Relaxed point defects in TaFO2 (P3121)

Each is one defect in a periodic cell, named by the atoms that it adds and removes. Nearby atoms may have rearranged, and its site needn't be the most stable one. Unless it was free, the lattice is the bulk crystal's, which may come from another functional.

One Ta vacancy (F18O36Ta17, charge -5), loosely relaxed in r2SCAN:
71
Lattice="8.3339 4.8116 0 0 9.6231 0 0 0 13.4284" pbc="T T T"
Ta 4.42 7.966 0.142
Ta 7.362 12.724 0.107
Ta 1.77 2.975 0.15
F 0.261 9.145 0.828
O 3.299 9.132 0.751
O 0.462 4.284 0.923
O 5.951 4.174 0.955
F 3.169 4.31 0.964
F 6.028 8.994 1.037
O 4.482 6.564 1.442
O 7.347 11.391 1.402
O 1.758 1.939 1.518
Ta 4.761 4.815 2.241
Ta 7.629 9.628 2.239
O 4.489 3.062 3.034
O 1.765 7.682 2.953
O 7.355 7.86 3.072
F 5.998 10.236 3.417
F 3.145 5.297 3.497
O 5.927 5.469 3.541
F 0.231 0.467 3.618
O 0.437 5.362 3.572
O 3.263 10.14 3.751
Ta 1.772 6.653 4.326
Ta 4.416 11.285 4.337
Ta 7.365 6.527 4.367
O 0.53 2.471 5.412
O 3.358 7.294 5.365
O 6.12 12.068 5.4
O 0.549 7.472 5.549
O 3.342 2.592 5.639
O 6.13 7.352 5.602
F 1.916 4.914 5.845
F 7.364 4.979 5.875
F 4.85 9.751 5.851
Ta 1.795 3.039 6.639
Ta 4.581 7.837 6.618
Ta 7.325 12.641 6.604
O 4.575 6.309 7.709
O 7.388 11.117 7.71
O 1.82 1.528 7.759
O 0.473 3.929 7.837
O 3.275 8.773 7.806
O 6.031 3.911 7.856
F 0.453 8.785 7.927
F 3.193 3.946 7.972
F 5.989 8.717 7.975
Ta 4.855 4.81 8.949
Ta 2.082 9.621 8.949
Ta 7.626 9.623 8.948
F 3.212 5.686 9.947
F 6.006 10.54 9.937
F 0.471 0.853 9.988
O 0.489 5.682 10.047
O 6.045 5.702 10.032
O 1.814 8.092 10.139
O 3.289 10.461 10.083
O 4.574 3.31 10.189
O 7.385 8.13 10.187
Ta 1.791 6.583 11.262
Ta 7.322 6.607 11.293
Ta 4.577 11.408 11.282
F 7.363 4.645 12.022
F 4.85 9.495 12.045
F 1.92 4.709 12.055
O 3.315 7.052 12.281
O 6.11 11.906 12.314
O 0.531 2.168 12.364
O 3.339 2.318 12.524
O 0.507 7.136 12.476
O 6.105 7.17 12.49

One Ta vacancy (F18O36Ta17, charge -4, atomic moments summing to 0.9 μB), loosely relaxed in r2SCAN:
71
Lattice="8.3339 4.8116 0 0 9.6231 0 0 0 13.4284" pbc="T T T"
Ta 1.765 2.979 0.135
Ta 7.352 12.7 0.102
Ta 4.459 8.017 0.212
F 0.354 9.05 0.761
O 0.551 4.334 0.93
F 3.222 4.249 0.99
O 5.997 4.187 0.976
F 6.177 8.963 0.955
O 3.598 9.197 1.274
O 4.551 6.549 1.387
O 7.354 11.382 1.411
O 1.745 1.894 1.467
Ta 4.79 4.815 2.236
Ta 7.692 9.624 2.239
O 1.74 7.704 2.986
O 4.55 3.056 3.063
O 7.353 7.86 3.057
O 3.535 10.032 3.286
F 3.198 5.347 3.473
O 5.958 5.45 3.527
F 6.128 10.261 3.475
O 0.513 5.302 3.578
F 0.311 0.549 3.676
Ta 1.767 6.644 4.338
Ta 4.461 11.25 4.272
Ta 7.345 6.546 4.371
O 3.309 7.311 5.397
O 6.014 12.056 5.405
O 3.178 2.366 5.465
O 0.435 2.523 5.47
O 0.479 7.41 5.536
O 6.071 7.342 5.583
F 2.005 4.868 5.818
F 7.331 4.947 5.84
F 4.735 9.724 5.754
Ta 1.776 3.023 6.629
Ta 4.554 7.836 6.638
Ta 7.278 12.625 6.594
O 4.547 6.31 7.721
O 7.346 11.123 7.724
O 1.795 1.531 7.761
O 0.495 3.948 7.843
O 3.254 8.785 7.817
F 3.242 3.899 7.896
O 6.031 3.923 7.855
F 0.428 8.774 7.893
F 5.984 8.754 7.925
Ta 4.85 4.816 8.944
Ta 2.046 9.623 8.953
Ta 7.634 9.624 8.953
F 0.445 0.875 10.013
O 0.519 5.657 10.046
O 6.047 5.689 10.029
F 3.266 5.752 10.017
F 6.003 10.511 9.994
O 1.776 8.094 10.137
O 3.275 10.445 10.075
O 4.535 3.319 10.17
O 7.33 8.127 10.176
Ta 1.782 6.605 11.278
Ta 7.266 6.624 11.307
Ta 4.552 11.425 11.256
F 7.336 4.681 12.058
F 2.025 4.766 12.087
F 4.724 9.538 12.17
O 6.052 11.928 12.329
O 0.453 2.241 12.374
O 0.409 7.069 12.413
O 3.288 2.314 12.483
O 5.983 7.175 12.48
O 3.147 7.298 12.454

One interstitial F atom (F19O36Ta18, charge -1), loosely relaxed in r2SCAN:
73
Lattice="8.3339 4.8116 0 0 9.6231 0 0 0 13.4284" pbc="T T T"
Ta 7.321 12.636 0.011
O 0.461 4.112 0.984
O 6.027 4.073 1.013
F 3.172 4.049 1.126
F 0.447 8.897 1.084
O 3.268 8.854 1.052
F 5.979 8.904 1.116
O 1.955 1.648 1.214
O 4.583 6.414 1.168
O 7.364 11.27 1.263
Ta 4.784 4.768 2.203
Ta 7.609 9.595 2.248
Ta 2.066 9.654 2.213
O 7.334 7.94 3.249
F 0.423 0.727 3.329
O 4.563 3.131 3.261
O 1.739 7.972 3.26
F 3.203 5.536 3.358
O 5.995 5.504 3.434
F 5.992 10.317 3.374
O 0.484 5.47 3.468
O 3.254 10.288 3.494
Ta 7.301 6.535 4.468
Ta 1.751 6.587 4.469
Ta 4.533 11.371 4.494
O 0.523 2.355 5.51
O 3.308 7.173 5.497
O 6.086 11.951 5.531
F 1.959 4.803 5.621
F 7.5 4.778 5.58
F 4.73 9.601 5.604
O 3.308 2.434 5.696
O 0.528 7.236 5.701
O 6.083 7.227 5.682
Ta 1.751 3.036 6.737
Ta 4.535 7.832 6.72
Ta 7.311 12.62 6.759
O 3.253 8.897 7.747
O 0.467 4.079 7.763
O 6.053 4.094 7.766
F 0.431 8.872 7.835
F 5.974 8.901 7.804
O 1.75 1.611 7.93
F 3.228 4.024 7.873
O 4.541 6.441 7.932
O 7.334 11.234 7.967
Ta 4.898 4.844 9.021
Ta 7.58 9.542 9.01
Ta 2.048 9.603 8.969
O 7.264 7.91 9.936
O 1.796 7.929 9.963
F 0.442 0.636 10.136
O 4.625 3.201 10.055
F 3.22 5.507 10.098
F 5.96 10.323 10.09
O 0.459 5.465 10.22
O 6.101 5.607 10.156
O 3.25 10.349 10.162
Ta 1.759 6.538 11.198
Ta 4.518 11.399 11.231
Ta 7.465 6.615 11.33
O 0.815 2.79 11.595
F 7.377 4.685 12.156
O 3.319 7.182 12.198
O 6.093 7.358 12.335
F 4.662 9.622 12.324
O 6.096 11.88 12.279
O 3.295 2.434 12.436
F 2.029 4.874 12.435
O 0.544 7.253 12.403
Ta 1.605 2.985 13.316
F 8.229 6.552 13.391
Ta 4.544 7.84 13.411

One interstitial Ta atom (F18O36Ta19, charge +5), loosely relaxed in r2SCAN:
73
Lattice="8.3339 4.8116 0 0 9.6231 0 0 0 13.4284" pbc="T T T"
Ta 1.695 3.177 0.026
Ta 7.306 12.71 0.051
O 2.864 9.076 0.456
O 1.462 1.388 0.822
O 7.391 11.139 0.947
O 0.299 3.911 0.974
O 5.973 4.015 0.975
F 3.12 3.907 1.162
O 4.404 6.436 1.171
F 5.745 8.889 1.277
F 0.319 8.706 1.36
Ta 4.849 4.85 2.297
Ta 2.023 9.603 2.287
Ta 7.534 9.639 2.3
O 3.386 10.429 3.143
O 0.539 5.61 3.274
O 6.167 5.58 3.311
O 2.035 7.998 3.251
F 0.624 0.861 3.365
O 4.592 3.259 3.355
F 3.301 5.574 3.438
O 7.401 8.063 3.376
F 6.073 10.515 3.358
Ta 1.778 6.574 4.52
Ta 4.491 11.419 4.512
Ta 7.302 6.623 4.561
F 7.429 4.805 5.549
F 4.589 9.592 5.507
O 3.156 2.383 5.639
F 1.819 4.797 5.573
O 5.968 7.232 5.648
O 0.444 7.294 5.557
O 5.972 11.974 5.639
O 0.417 2.348 5.748
O 3.185 7.196 5.722
Ta 7.282 12.694 6.701
Ta 1.742 3.074 6.811
Ta 4.534 7.875 6.799
F 3.314 4.096 7.733
F 6.119 8.929 7.736
F 0.528 9.015 7.725
O 6.094 4.125 7.874
O 0.607 4.212 7.959
O 4.6 6.492 8.045
O 3.434 9.093 7.954
O 7.426 11.344 7.973
O 1.842 1.735 8.153
Ta 1.989 9.612 8.918
Ta 4.793 4.79 8.981
Ta 7.586 9.715 8.981
O 1.766 7.79 9.679
F 5.686 10.319 9.936
O 4.359 3.115 10.048
F 3.034 5.443 10.042
O 7.252 8.014 9.99
F 0.257 0.439 10.225
O 5.925 5.48 10.34
O 0.209 5.658 10.447
O 2.735 10.028 10.785
Ta 1.769 6.625 11.057
Ta 7.233 6.609 11.122
Ta 4.633 11.39 11.268
O 0.792 2.169 11.988
O 3.388 7.166 12.062
O 6.15 12.149 12.071
F 1.893 4.809 12.338
O 0.876 8.012 12.277
F 4.949 9.589 12.284
O 6.175 7.239 12.518
Ta 1.696 9.935 12.452
O 3.241 2.04 12.575
F 7.85 5.084 12.668
Ta 4.564 7.808 13.372

F in place of one Ta atom (F19O36Ta17, charge -2, atomic moments summing to 1.7 μB), loosely relaxed in r2SCAN:
72
Lattice="8.3339 4.8116 0 0 9.6231 0 0 0 13.4284" pbc="T T T"
Ta 1.737 3.006 0.087
Ta 7.365 12.703 0.089
O 3.099 9.082 0.547
O 0.34 4.218 0.839
O 5.847 4.12 0.879
F 0.157 9.112 0.975
F 3.071 4.3 1.083
F 5.831 9.005 1.127
O 4.465 6.554 1.363
O 7.263 11.357 1.362
O 1.659 1.916 1.452
Ta 4.756 4.769 2.21
Ta 7.58 9.606 2.202
F 3.101 10.115 2.536
O 1.898 7.68 2.936
O 4.521 3.004 3.081
O 7.317 7.855 3.056
O 5.989 5.403 3.432
F 3.221 5.318 3.522
O 0.456 5.359 3.458
F 5.975 10.254 3.467
F 0.35 0.565 3.696
O 3.338 9.864 3.896
Ta 1.77 6.624 4.293
Ta 7.339 6.529 4.353
Ta 4.604 11.437 4.501
O 3.254 7.294 5.448
O 0.423 2.509 5.495
O 3.233 2.502 5.521
O 6.028 7.33 5.521
O 0.447 7.44 5.457
O 6.037 12.155 5.477
F 1.894 4.875 5.782
F 7.317 4.972 5.846
F 4.757 9.777 5.816
Ta 4.554 7.814 6.633
Ta 1.717 3.061 6.678
Ta 7.405 12.695 6.677
O 4.584 6.314 7.735
O 7.402 11.154 7.728
O 1.818 1.541 7.774
F 3.283 3.903 7.838
F 0.515 8.764 7.845
O 6.099 3.949 7.921
O 0.524 3.991 7.909
F 6.046 8.746 7.864
O 3.337 8.817 7.867
Ta 4.834 4.806 8.954
Ta 2.114 9.643 8.971
Ta 7.578 9.634 8.962
F 0.376 0.805 9.926
F 3.114 5.633 9.893
F 5.914 10.45 9.941
O 0.382 5.692 10.139
O 5.961 5.694 10.124
O 1.781 8.088 10.134
O 7.342 8.089 10.139
O 4.515 3.3 10.173
O 3.235 10.465 10.173
Ta 1.747 6.574 11.221
Ta 7.359 6.572 11.22
Ta 4.569 11.445 11.292
F 1.935 4.727 12.102
F 7.407 4.678 12.08
O 0.574 2.185 12.245
O 3.398 6.989 12.211
F 4.722 9.519 12.198
O 6.158 11.895 12.234
O 0.579 7.178 12.528
O 6.161 7.2 12.524
O 3.369 2.38 12.584
Ta 4.562 7.784 13.421

F in place of one Ta atom (F19O36Ta17, charge -4), loosely relaxed in r2SCAN:
72
Lattice="8.3339 4.8116 0 0 9.6231 0 0 0 13.4284" pbc="T T T"
Ta 1.736 2.973 0.083
Ta 4.405 7.962 0.082
Ta 7.354 12.713 0.071
O 3.233 9.089 0.67
O 0.384 4.258 0.814
O 5.872 4.132 0.865
F 0.18 9.133 0.9
F 3.09 4.272 1.042
F 5.945 9 1.076
O 1.635 1.918 1.435
O 4.452 6.542 1.38
O 7.298 11.374 1.352
Ta 4.75 4.824 2.173
Ta 7.616 9.616 2.177
O 1.843 7.746 3.003
O 4.548 3.048 3.069
O 7.351 7.874 3.064
F 2.882 10.505 3.059
O 0.494 5.363 3.441
O 5.979 5.442 3.427
F 6.037 10.299 3.43
F 3.208 5.323 3.524
F 0.303 0.516 3.707
O 3.538 9.707 4.12
Ta 7.323 6.529 4.343
Ta 1.767 6.635 4.31
Ta 4.526 11.385 4.423
O 5.99 12.107 5.445
O 0.424 2.497 5.477
O 3.232 2.534 5.508
O 3.26 7.283 5.462
O 6.034 7.315 5.531
O 0.431 7.408 5.468
F 1.873 4.886 5.81
F 7.285 4.95 5.841
F 4.902 9.764 5.922
Ta 4.557 7.822 6.646
Ta 7.33 12.644 6.638
Ta 1.724 3.044 6.658
O 1.823 1.512 7.732
O 4.59 6.296 7.722
O 7.381 11.105 7.686
F 3.263 3.893 7.847
F 0.473 8.739 7.818
O 6.068 3.906 7.905
O 0.517 3.951 7.9
F 6.04 8.663 7.927
O 3.301 8.785 7.856
Ta 4.83 4.793 8.958
Ta 2.067 9.624 8.963
Ta 7.592 9.614 8.975
F 0.384 0.824 9.879
F 3.12 5.644 9.859
F 5.927 10.514 9.862
O 0.404 5.694 10.099
O 5.97 5.685 10.087
O 1.753 8.082 10.111
O 3.22 10.46 10.132
O 4.508 3.291 10.171
O 7.336 8.116 10.17
Ta 1.781 6.582 11.244
Ta 7.305 6.588 11.279
Ta 4.566 11.406 11.281
F 7.41 4.641 12.012
F 1.945 4.713 12.043
F 4.871 9.488 12.03
O 0.581 2.152 12.239
O 3.364 7.038 12.181
O 6.148 11.896 12.224
O 0.554 7.151 12.507
O 6.155 7.173 12.528
O 3.377 2.331 12.563

F in place of one Ta atom (F19O36Ta17, charge -1, atomic moments summing to 0.8 μB), loosely relaxed in r2SCAN:
72
Lattice="8.3339 4.8116 0 0 9.6231 0 0 0 13.4284" pbc="T T T"
Ta 7.346 12.727 0.089
O 3.016 8.963 0.34
O 0.343 4.124 0.851
O 5.852 4.119 0.885
F 0.174 9.065 1.024
F 3.069 4.298 1.069
F 5.787 9.025 1.179
O 7.252 11.315 1.302
O 4.482 6.552 1.351
O 1.557 2.036 1.56
Ta 4.758 4.816 2.211
Ta 7.572 9.616 2.198
F 3.25 10.225 2.324
O 1.924 7.739 3.006
O 4.528 3.034 3.086
O 7.371 7.911 3.121
O 0.541 5.494 3.345
O 6.008 5.436 3.424
F 3.23 5.334 3.549
F 6.098 10.316 3.517
F 0.363 0.577 3.693
O 3.432 9.906 3.705
Ta 7.355 6.526 4.375
Ta 1.755 6.553 4.479
Ta 4.546 11.424 4.456
O 0.414 2.49 5.537
O 3.223 2.549 5.527
O 3.233 7.303 5.452
O 6.016 7.313 5.54
O 0.444 7.38 5.508
O 6.008 12.112 5.511
F 1.826 4.908 5.748
F 7.307 4.943 5.838
F 4.663 9.748 5.783
Ta 1.735 3.011 6.71
Ta 4.58 7.819 6.668
Ta 7.314 12.684 6.716
O 4.589 6.307 7.744
O 7.41 11.141 7.742
O 1.834 1.515 7.786
F 3.255 3.945 7.829
F 0.491 8.761 7.831
F 6.038 8.758 7.846
O 0.537 3.99 7.918
O 3.323 8.777 7.903
O 6.063 3.924 7.964
Ta 4.791 4.792 8.998
Ta 2.09 9.608 8.991
Ta 7.589 9.621 8.971
F 0.36 0.826 9.91
F 3.097 5.639 9.901
F 5.915 10.522 9.87
O 1.695 8.075 10.141
O 7.289 8.078 10.132
O 4.435 3.27 10.187
O 0.383 5.644 10.18
O 5.931 5.661 10.161
O 3.215 10.41 10.208
Ta 1.724 6.586 11.234
Ta 7.332 6.567 11.221
Ta 4.594 11.391 11.284
F 1.975 4.704 12.14
F 7.48 4.686 12.089
F 4.966 9.503 12.076
O 0.613 2.216 12.209
O 3.407 7.04 12.171
O 6.154 11.953 12.191
O 6.189 7.169 12.549
O 3.38 2.293 12.648
O 0.574 7.148 12.555
Ta 1.776 3.041 13.415
Ta 4.542 7.829 13.418

F in place of one Ta atom (F19O36Ta17, charge -3, atomic moments summing to 0.8 μB), loosely relaxed in r2SCAN:
72
Lattice="8.3339 4.8116 0 0 9.6231 0 0 0 13.4284" pbc="T T T"
Ta 4.534 7.831 0.03
Ta 1.739 3 0.077
Ta 7.338 12.705 0.072
O 3.235 9.086 0.75
O 0.352 4.242 0.821
O 5.864 4.112 0.873
F 0.194 9.108 0.894
F 3.087 4.287 1.062
F 5.843 9.032 1.104
O 4.531 6.514 1.34
O 7.279 11.364 1.349
O 1.661 1.906 1.405
Ta 4.759 4.749 2.216
Ta 7.6 9.616 2.195
O 1.859 7.71 2.972
O 7.327 7.862 3.046
O 4.572 3.019 3.086
F 2.902 10.529 3.061
O 5.978 5.426 3.437
F 6.008 10.268 3.429
F 3.208 5.316 3.51
O 0.474 5.36 3.454
F 0.303 0.52 3.685
O 3.503 9.684 4.119
Ta 7.33 6.528 4.339
Ta 1.771 6.628 4.308
Ta 4.527 11.345 4.459
O 3.271 7.281 5.448
O 6.001 12.094 5.445
O 0.436 2.501 5.461
O 3.243 2.52 5.524
O 6.041 7.313 5.532
O 0.439 7.429 5.461
F 1.889 4.88 5.794
F 7.298 4.956 5.836
F 4.917 9.769 5.916
Ta 4.562 7.81 6.636
Ta 7.34 12.659 6.624
Ta 1.722 3.054 6.653
O 1.799 1.53 7.738
O 4.572 6.301 7.73
O 7.377 11.122 7.692
F 0.477 8.74 7.832
O 3.307 8.804 7.833
F 3.247 3.909 7.867
O 6.073 3.928 7.895
O 0.508 3.971 7.883
F 6.04 8.665 7.925
Ta 2.081 9.636 8.936
Ta 7.574 9.624 8.94
Ta 4.838 4.794 8.951
F 0.378 0.817 9.903
F 3.154 5.676 9.928
F 5.926 10.48 9.882
O 0.395 5.703 10.091
O 5.974 5.7 10.091
O 1.768 8.096 10.114
O 3.224 10.47 10.114
O 4.526 3.294 10.161
O 7.362 8.111 10.156
Ta 1.724 6.587 11.206
Ta 7.344 6.584 11.233
Ta 4.562 11.412 11.272
F 7.387 4.663 12.038
F 1.948 4.759 12.069
F 4.821 9.487 12.053
O 0.571 2.168 12.235
O 6.151 11.885 12.215
O 3.301 7.128 12.28
O 3.37 2.366 12.542
O 0.54 7.168 12.488
O 6.154 7.192 12.52

O in place of one Ta atom (F18O37Ta17, charge -1), loosely relaxed in r2SCAN:
72
Lattice="8.3339 4.8116 0 0 9.6231 0 0 0 13.4284" pbc="T T T"
Ta 1.749 3.016 0.093
Ta 7.341 12.708 0.112
F 0.45 8.934 0.766
F 6.114 8.902 0.901
F 3.254 4.215 0.955
O 6.038 4.244 1.033
O 0.545 4.295 1.015
O 1.813 1.837 1.374
O 4.506 6.594 1.381
O 7.282 11.358 1.385
O 3.865 9.422 1.674
Ta 4.766 4.824 2.247
Ta 7.622 9.625 2.241
O 2.779 9.62 2.358
O 1.874 7.656 2.987
O 4.549 3.02 3.069
O 7.294 7.87 3.069
F 3.089 5.243 3.405
F 5.872 10.18 3.363
F 0.162 0.489 3.508
O 2.971 10.224 3.506
O 0.356 5.407 3.609
O 5.839 5.489 3.587
Ta 7.339 6.537 4.356
Ta 1.772 6.581 4.362
Ta 4.652 11.429 4.46
O 0.535 2.423 5.385
O 3.353 7.199 5.359
O 6.122 12.102 5.371
O 3.313 2.459 5.553
O 0.553 7.437 5.579
O 6.142 7.365 5.628
F 4.644 9.686 5.584
F 1.946 4.846 5.757
F 7.383 4.947 5.819
Ta 1.739 3.014 6.646
Ta 4.573 7.795 6.611
Ta 7.401 12.696 6.68
O 4.544 6.326 7.737
O 3.249 8.785 7.728
O 7.361 11.167 7.744
O 1.796 1.53 7.777
O 0.404 3.917 7.761
O 5.976 3.913 7.77
F 3.165 3.955 7.904
F 0.389 8.817 7.936
F 5.92 8.858 7.885
Ta 4.826 4.794 8.914
Ta 2.13 9.604 8.933
Ta 7.589 9.608 8.915
O 0.535 5.59 9.988
O 6.105 5.602 9.972
F 0.509 0.871 10.06
O 4.543 3.278 10.116
F 3.304 5.726 10.074
O 1.781 8.068 10.092
O 7.319 8.063 10.111
O 3.365 10.366 10.061
F 6.047 10.449 10.089
Ta 7.36 6.542 11.173
Ta 1.711 6.572 11.213
Ta 4.555 11.444 11.248
F 7.365 4.688 12.094
F 1.958 4.778 12.129
O 0.363 7.07 12.347
O 0.378 2.308 12.374
O 3.213 2.354 12.39
O 5.912 7.03 12.367
O 3.137 7.267 12.445
F 4.592 9.576 12.364
O 6.006 11.963 12.358
Ta 4.608 7.808 13.408

O in place of one Ta atom (F18O37Ta17, charge -3), loosely relaxed in r2SCAN:
72
Lattice="8.3339 4.8116 0 0 9.6231 0 0 0 13.4284" pbc="T T T"
Ta 7.325 12.704 0.037
Ta 1.769 2.983 0.128
Ta 4.504 7.827 0.093
F 0.118 9.197 0.819
O 5.857 4.058 0.906
O 0.384 4.172 0.944
O 3.069 8.715 1.037
F 3.091 4.338 1.051
F 5.9 9.033 1.095
O 4.588 6.482 1.335
O 7.352 11.365 1.328
O 1.913 1.834 1.402
O 2.261 8.867 2.132
Ta 7.592 9.641 2.233
Ta 4.767 4.694 2.258
O 2.109 7.618 2.81
O 4.469 2.996 3.059
O 7.316 7.903 3.109
F 6.002 10.288 3.435
F 3.209 5.325 3.514
O 5.984 5.413 3.479
O 0.484 5.464 3.475
F 0.305 0.543 3.578
O 3.256 10.092 4.015
Ta 7.37 6.524 4.351
Ta 1.803 6.626 4.38
Ta 4.429 11.287 4.45
O 0.517 2.515 5.413
O 3.327 7.308 5.395
O 0.567 7.496 5.438
O 6.141 12.096 5.419
O 6.096 7.297 5.584
O 3.363 2.694 5.669
F 1.868 5.036 5.728
F 7.44 4.977 5.827
F 4.974 9.786 5.921
Ta 4.602 7.867 6.623
Ta 7.321 12.689 6.628
Ta 1.779 3.061 6.652
O 4.548 6.374 7.738
O 7.391 11.176 7.737
O 1.794 1.572 7.757
O 0.499 4.026 7.818
O 6.043 3.992 7.805
O 3.299 8.848 7.784
F 3.175 4.047 7.917
F 0.491 8.786 7.872
F 6.039 8.688 7.963
Ta 4.843 4.851 8.93
Ta 2.083 9.632 8.932
Ta 7.618 9.646 8.945
F 0.425 0.833 9.982
F 3.2 5.645 9.973
O 6.014 5.742 10.035
F 5.95 10.418 9.972
O 4.603 3.294 10.097
O 0.453 5.706 10.081
O 1.84 8.087 10.093
O 3.257 10.468 10.097
O 7.43 8.117 10.172
Ta 1.78 6.594 11.233
Ta 4.549 11.444 11.236
Ta 7.34 6.609 11.264
F 7.279 4.664 12.007
F 1.872 4.767 12.114
O 6.131 11.853 12.229
O 0.524 2.149 12.347
O 3.358 7.051 12.25
F 4.578 9.57 12.291
O 3.345 2.47 12.453
O 0.553 7.226 12.462
O 6.086 7.225 12.496

O in place of one Ta atom (F18O37Ta17, charge -2, atomic moments summing to 0.9 μB), loosely relaxed in r2SCAN:
72
Lattice="8.3339 4.8116 0 0 9.6231 0 0 0 13.4284" pbc="T T T"
Ta 4.578 7.864 0.039
Ta 1.736 3.024 0.115
Ta 7.33 12.702 0.119
F 6.284 8.834 0.798
F 0.428 8.952 0.754
F 3.293 4.187 0.942
O 6.045 4.245 1.045
O 0.615 4.377 1.033
O 1.735 1.886 1.41
O 4.502 6.581 1.371
O 7.279 11.358 1.399
O 4.077 9.434 1.464
O 2.968 9.551 2.234
Ta 7.644 9.619 2.244
Ta 4.766 4.824 2.251
O 1.73 7.613 2.985
O 7.302 7.854 3.05
O 4.562 3.043 3.092
F 3.087 5.261 3.395
O 3.211 10.151 3.419
F 5.927 10.181 3.378
F 0.181 0.492 3.557
O 5.842 5.5 3.585
O 0.348 5.34 3.661
Ta 7.332 6.542 4.36
Ta 1.738 6.577 4.362
Ta 4.583 11.377 4.415
O 3.342 7.223 5.346
O 0.51 2.448 5.401
O 6.084 12.048 5.372
O 3.283 2.431 5.548
O 0.527 7.427 5.599
O 6.123 7.358 5.627
F 4.673 9.691 5.652
F 1.986 4.837 5.786
F 7.35 4.939 5.821
Ta 4.548 7.799 6.609
Ta 1.734 3.019 6.65
Ta 7.345 12.668 6.651
O 4.52 6.318 7.732
O 3.215 8.772 7.739
O 1.771 1.529 7.777
O 0.403 3.929 7.773
O 5.946 3.903 7.77
O 7.343 11.161 7.753
F 3.146 3.943 7.938
F 0.356 8.814 7.941
F 5.914 8.834 7.909
Ta 4.82 4.799 8.923
Ta 2.089 9.606 8.934
Ta 7.586 9.615 8.931
O 0.535 5.596 10.009
O 6.109 5.606 9.962
O 3.339 10.386 10.041
F 0.499 0.889 10.081
O 4.521 3.296 10.136
F 3.313 5.77 10.09
O 1.762 8.078 10.11
O 7.305 8.079 10.123
F 6.042 10.487 10.069
Ta 1.715 6.585 11.236
Ta 7.317 6.566 11.212
Ta 4.533 11.438 11.255
F 7.355 4.694 12.094
F 2.01 4.797 12.124
F 4.671 9.561 12.256
O 0.342 2.342 12.396
O 3.194 2.312 12.406
O 5.869 7.046 12.358
O 0.351 7.057 12.363
O 5.986 11.982 12.363
O 3.104 7.331 12.49

Ta in place of one F atom (F17O36Ta19, charge +2), loosely relaxed in r2SCAN:
72
Lattice="8.3339 4.8116 0 0 9.6231 0 0 0 13.4284" pbc="T T T"
Ta 7.298 12.661 0.032
Ta 4.56 7.852 0.051
O 0.498 4.234 0.84
O 3.207 8.986 0.931
O 6.04 4.203 0.966
F 3.211 4.119 1.104
F 0.366 8.994 1.117
F 5.905 8.997 1.22
O 1.727 1.72 1.33
O 4.53 6.519 1.316
O 7.232 11.325 1.339
Ta 7.663 9.606 2.119
Ta 2.014 9.599 2.181
Ta 4.821 4.78 2.25
O 7.522 7.836 3.018
O 4.78 3.088 3.147
O 1.76 7.906 3.115
O 0.485 5.444 3.417
F 3.167 5.381 3.404
F 0.419 0.644 3.508
O 5.942 5.589 3.548
O 3.246 10.224 3.472
F 6.194 10.014 3.783
Ta 1.736 6.564 4.396
Ta 7.33 6.624 4.364
Ta 4.357 11.404 4.46
O 3.318 7.201 5.335
O 6.147 7.862 5.413
O 6.101 11.965 5.403
O 0.437 2.442 5.545
O 0.513 7.355 5.58
O 3.243 2.571 5.654
F 1.808 4.895 5.699
F 7.316 4.931 5.742
Ta 6.231 9.822 5.886
Ta 4.384 7.851 6.683
Ta 7.307 12.707 6.656
Ta 1.701 3.06 6.765
O 7.14 10.906 7.469
O 4.833 6.352 7.741
O 1.766 1.558 7.847
F 6.086 8.734 7.811
O 3.167 8.778 7.773
O 6.024 3.867 7.861
O 0.493 4.048 7.897
F 3.208 4.057 7.858
F 0.401 8.687 7.901
Ta 4.824 4.835 8.951
Ta 2.007 9.63 9.018
Ta 7.611 9.608 9.085
F 3.196 5.71 9.925
F 5.944 10.484 9.885
F 0.383 0.8 9.978
O 4.511 3.271 10.12
O 0.423 5.726 10.144
O 7.329 8.073 10.146
O 3.257 10.396 10.121
O 6.012 5.598 10.171
O 1.766 8.088 10.166
Ta 4.555 11.406 11.21
Ta 7.304 6.546 11.268
Ta 1.797 6.606 11.287
F 2.003 4.706 12.134
O 0.597 2.252 12.234
F 7.55 4.723 12.212
F 4.807 9.553 12.21
O 6.152 11.92 12.215
O 3.388 7.099 12.258
O 3.369 2.351 12.509
O 0.596 7.185 12.573
O 6.166 7.211 12.552
Ta 1.797 3.008 13.418

Ta in place of one F atom (F17O36Ta19, charge +4), loosely relaxed in r2SCAN:
72
Lattice="8.3339 4.8116 0 0 9.6231 0 0 0 13.4284" pbc="T T T"
Ta 1.767 3.016 0.012
Ta 7.321 12.683 0.048
F 0.573 8.866 0.989
F 3.361 3.931 1.087
F 6.126 8.911 1.056
O 6.154 4.115 1.226
O 0.713 4.219 1.23
O 4.632 6.398 1.192
O 3.403 8.9 1.175
O 1.824 1.608 1.255
O 7.427 11.288 1.347
Ta 2.076 9.565 2.234
Ta 7.618 9.582 2.189
Ta 4.786 4.774 2.276
O 7.402 7.786 3.051
F 2.953 5.414 3.245
O 1.623 7.854 3.195
F 0.327 0.572 3.338
O 4.687 3.067 3.389
O 5.783 5.609 3.647
F 5.904 9.95 3.614
O 3.169 10.231 3.653
O 8.305 10.131 4.011
Ta 7.341 6.484 4.329
Ta 1.696 6.549 4.486
Ta 4.438 11.309 4.576
O 3.301 7.234 5.338
O 0.518 2.381 5.422
O 6.254 7.742 5.535
F 2.067 4.817 5.602
F 7.392 4.813 5.597
Ta 6.929 9.625 5.595
O 6.246 11.499 5.664
O 3.297 2.407 5.839
O 0.516 7.251 5.765
Ta 4.438 7.939 6.617
Ta 1.693 3.077 6.705
Ta 7.342 12.766 6.861
O 8.309 9.112 7.177
O 5.781 4.011 7.546
O 3.169 9.012 7.541
F 5.898 9.289 7.575
O 4.683 6.547 7.796
F 0.319 9.047 7.868
O 1.628 1.761 7.99
F 2.953 4.199 7.956
O 7.403 11.455 8.129
Ta 4.784 4.849 8.915
Ta 2.077 9.684 8.962
Ta 7.617 9.664 8.999
O 7.426 7.959 9.842
O 1.821 8.013 9.936
O 4.634 3.224 10.004
O 0.71 5.403 9.96
O 6.152 5.514 9.961
O 3.404 10.342 10.02
F 3.359 5.689 10.105
F 6.126 10.337 10.132
F 0.576 0.76 10.204
Ta 7.32 6.565 11.144
Ta 1.766 6.606 11.178
Ta 4.554 11.427 11.207
O 6.007 7.26 12.238
O 0.408 2.42 12.344
O 3.209 2.413 12.303
F 1.912 4.809 12.306
F 7.392 4.809 12.306
O 0.409 7.202 12.276
O 3.207 7.208 12.319
F 4.667 9.621 12.311
O 6.009 11.979 12.385
Ta 4.551 7.819 13.414
